Relaxed point defects in BeTe (P63mc)

Each is one defect in a periodic cell, named by the atoms that it adds and removes. Nearby atoms may have rearranged, and its site needn't be the most stable one. Unless it was free, the lattice is the bulk crystal's, which may come from another functional.

One interstitial H atom (Be42HTe42, charge +1), loosely relaxed in r2SCAN:
85
Lattice="-7.9924 -6.9217 0 1.9981 -10.3825 0 -1.9981 -3.4608 19.639" pbc="T T T"
Te -6.017 -17.289 2.443
Te -4.014 -13.823 2.44
Te -6.015 -10.362 2.444
Te -2.019 -10.365 2.441
Te -4.013 -6.908 2.438
Te -0.056 -6.879 2.396
Te -2.026 -3.437 2.439
Be -6.042 -14.959 3.129
Be -5.997 -8.055 3.249
Be -2.011 -8.068 3.249
Be -4.008 -4.615 3.247
Be -0.02 -4.584 3.25
Be -4.008 -11.517 3.259
Be -0.018 -11.52 3.261
Te -6.255 -14.803 5.588
Te -3.986 -11.532 5.713
Te 0.001 -11.533 5.717
Te -5.975 -8.106 5.712
Te -1.987 -8.06 5.709
Te -3.947 -4.597 5.715
Te -0.03 -4.565 5.71
H -4.629 -15.324 5.9
Be -1.986 -12.677 6.573
Be -6.01 -12.559 6.574
Be -0.046 -9.285 6.597
Be -7.992 -9.204 6.573
Be -3.961 -9.25 6.567
Be -1.951 -5.778 6.576
Be -5.629 -5.983 6.712
Te -3.98 -16.143 9.04
Te -5.988 -12.675 8.994
Te -1.982 -12.676 8.998
Te -7.982 -9.224 8.998
Te -3.978 -9.22 8.999
Te 0.016 -9.217 9.008
Te -1.985 -5.759 9.003
Be -5.985 -17.318 9.835
Be -7.975 -13.832 9.83
Be -3.971 -13.814 9.823
Be -5.973 -10.371 9.829
Be -1.979 -10.378 9.834
Be -1.98 -3.455 9.831
Be -3.957 -6.928 9.851
Te -5.984 -17.295 12.28
Te -7.98 -13.834 12.276
Te -3.986 -13.835 12.271
Te -5.983 -10.375 12.277
Te -1.986 -10.375 12.28
Te -3.98 -6.914 12.29
Te -1.986 -3.453 12.278
Be -7.99 -16.136 13.101
Be -3.993 -16.137 13.1
Be -5.992 -12.678 13.097
Be -1.995 -12.679 13.097
Be -7.989 -9.218 13.099
Be -3.993 -9.219 13.102
Be -1.991 -5.753 13.103
Te -7.992 -16.142 15.538
Te -3.997 -16.14 15.539
Te -5.995 -12.682 15.535
Te -1.999 -12.68 15.535
Te -7.99 -9.222 15.537
Te -3.996 -9.22 15.538
Te -1.997 -5.756 15.539
Be -6.004 -14.984 16.346
Be -2.007 -14.983 16.346
Be -8 -11.524 16.347
Be -4.008 -11.525 16.341
Be -0.007 -11.526 16.341
Be -6.003 -8.062 16.344
Be -2.007 -8.059 16.341
Te -8.003 -18.448 18.792
Te -6.004 -14.987 18.797
Te -2.009 -14.986 18.796
Te -8.001 -11.527 18.797
Te -4.012 -11.529 18.788
Te -6.003 -8.065 18.795
Te -2.007 -8.057 18.788
Be -6.011 -17.29 19.598
Be -8.009 -13.829 19.608
Be -4.014 -13.83 19.606
Be -0.018 -13.831 19.601
Be -6.012 -10.368 19.602
Be -2.024 -10.362 19.567
Be -4.015 -6.906 19.603

One interstitial H atom (Be42HTe42, charge -1), loosely relaxed in r2SCAN:
85
Lattice="-7.9924 -6.9217 0 1.9981 -10.3825 0 -1.9981 -3.4608 19.639" pbc="T T T"
Be -4.007 -13.833 0.012
Be -5.998 -10.366 0.001
Be -2.007 -10.369 0.011
Be 1.984 -10.364 0.016
Be -4.004 -6.904 0.015
Be -0.012 -6.904 0.009
Be -2.006 -3.443 0.007
Te -5.985 -10.372 2.449
Te -6.006 -17.287 2.469
Te -4.013 -13.851 2.462
Te -2.002 -10.374 2.466
Te -4.002 -6.912 2.47
Te -0.01 -6.906 2.456
Te -1.997 -3.447 2.462
Be -6.02 -14.982 3.339
Be -3.986 -11.554 3.273
Be 0.006 -11.531 3.297
Be -5.998 -8.066 3.283
Be -1.99 -8.069 3.297
Be -3.993 -4.605 3.282
Be 0.02 -4.604 3.274
Te -5.967 -15.02 5.736
Te -3.974 -11.597 5.699
Te 0.006 -11.518 5.736
Te -5.986 -8.142 5.708
Te -2.001 -8.074 5.727
Te -3.901 -4.572 5.707
Te 0.066 -4.597 5.7
Be -5.973 -12.745 6.519
Be -3.989 -9.33 6.503
Be -7.99 -9.227 6.543
Be 0.032 -9.187 6.517
Be -1.891 -5.727 6.504
Be -1.966 -12.687 6.552
Be -5.293 -6.155 6.899
H -4.135 -6.82 7.433
Be -4.069 -6.867 8.843
Te -6.019 -12.652 8.993
Te -2.015 -12.665 9.008
Te -4.036 -9.282 8.951
Te -8.016 -9.195 8.998
Te -0.041 -9.2 8.993
Te -1.949 -5.705 8.953
Te -4.137 -16.056 9.096
Be -6.027 -10.361 9.83
Be -2.019 -10.349 9.822
Be -0.006 -6.908 9.835
Be -2.009 -3.433 9.828
Be -6.063 -17.296 9.854
Be -4.019 -13.77 9.854
Te -6.009 -17.281 12.314
Te -8.005 -13.817 12.301
Te -4.002 -13.809 12.314
Te -2.017 -10.351 12.289
Te -6.002 -10.349 12.299
Te -3.999 -6.901 12.279
Te -2.012 -3.451 12.294
Be -3.961 -16.149 13.113
Be -6.012 -12.654 13.111
Be -2.009 -12.651 13.111
Be -8.019 -9.206 13.11
Be -0.022 -9.202 13.111
Be -4.012 -9.143 13.121
Be -2.062 -5.773 13.123
Te -7.997 -16.129 15.562
Te -4.006 -16.128 15.567
Te -6.002 -12.665 15.562
Te -2.004 -12.67 15.563
Te -7.996 -9.211 15.562
Te -3.999 -9.211 15.572
Te -1.993 -5.745 15.571
Be -6.004 -14.972 16.377
Be -2.007 -14.979 16.374
Be -8.005 -11.512 16.389
Be -4.01 -11.509 16.381
Be -0.012 -11.514 16.374
Be -6.002 -8.051 16.376
Be -2.01 -8.049 16.378
Te -7.996 -18.444 18.819
Te -5.995 -14.99 18.823
Te -2.001 -14.984 18.821
Te -7.995 -11.517 18.834
Te -3.999 -11.526 18.826
Te -5.996 -8.063 18.824
Te -1.999 -8.062 18.823

One interstitial H atom (Be42HTe42, atomic moments summing to 0.6 μB), loosely relaxed in r2SCAN:
85
Lattice="-7.9924 -6.9217 0 1.9981 -10.3825 0 -1.9981 -3.4608 19.639" pbc="T T T"
Te -6.009 -10.359 2.443
Te -2.022 -10.357 2.444
Te -4.017 -6.902 2.441
Te -0.067 -6.873 2.38
Te -2.014 -3.431 2.439
Te -6.019 -17.279 2.453
Te -4.019 -13.837 2.469
Be -6.07 -14.952 3.194
Be -4.005 -11.528 3.27
Be -0.018 -11.513 3.268
Be -6.001 -8.054 3.273
Be -2.02 -8.057 3.269
Be -3.988 -4.609 3.275
Be -0.01 -4.586 3.261
Te -6.378 -14.786 5.573
Te -3.977 -11.573 5.713
Te -0.013 -11.5 5.714
Te -5.984 -8.097 5.718
Te -2.077 -8.065 5.722
Te -3.859 -4.597 5.715
Te 0.015 -4.529 5.713
H -4.634 -15.526 6.098
Be -1.962 -12.696 6.548
Be -6.013 -12.608 6.535
Be -4.024 -9.273 6.539
Be -8.001 -9.167 6.549
Be -0.1 -9.227 6.541
Be -1.909 -5.759 6.539
Be -5.612 -5.917 6.656
Te -3.945 -16.157 9.03
Te -5.984 -12.691 8.977
Te -1.975 -12.682 8.99
Te -7.981 -9.223 8.99
Te -3.977 -9.226 8.99
Te 0.012 -9.217 8.979
Te -1.967 -5.766 8.988
Be -5.968 -17.303 9.796
Be -7.967 -13.842 9.816
Be -3.965 -13.838 9.799
Be -5.969 -10.384 9.806
Be -1.974 -10.38 9.814
Be -3.952 -6.927 9.842
Be -1.974 -3.462 9.813
Te -5.975 -17.294 12.262
Te -7.974 -13.836 12.276
Te -3.981 -13.837 12.264
Te -5.985 -10.376 12.267
Te -1.985 -10.376 12.275
Te -3.969 -6.919 12.293
Te -1.983 -3.452 12.273
Be -7.983 -16.14 13.089
Be -3.987 -16.139 13.094
Be -5.986 -12.678 13.092
Be -1.994 -12.679 13.092
Be -7.987 -9.213 13.094
Be -3.994 -9.223 13.098
Be -1.985 -5.752 13.1
Te -7.99 -16.14 15.532
Te -3.995 -16.138 15.539
Te -5.994 -12.682 15.533
Te -1.999 -12.677 15.535
Te -7.99 -9.216 15.539
Te -3.994 -9.219 15.537
Te -1.993 -5.754 15.538
Be -2.004 -14.979 16.35
Be -4.009 -11.523 16.349
Be -2.004 -8.057 16.346
Be -6.004 -14.983 16.354
Be -7.998 -11.52 16.354
Be -0.008 -11.52 16.353
Be -6.001 -8.059 16.353
Te -8.004 -18.443 18.8
Te -6.003 -14.989 18.802
Te -2.01 -14.98 18.796
Te -8.003 -11.518 18.799
Te -4.018 -11.526 18.79
Te -6.006 -8.057 18.801
Te -2.007 -8.046 18.787
Be -6.013 -17.289 19.637
Be -8.005 -13.822 19.619
Be -4.016 -13.826 19.621
Be -0.021 -13.825 19.626
Be -6.016 -10.36 19.618
Be -2.035 -10.351 19.576
Be -4.015 -6.897 19.616
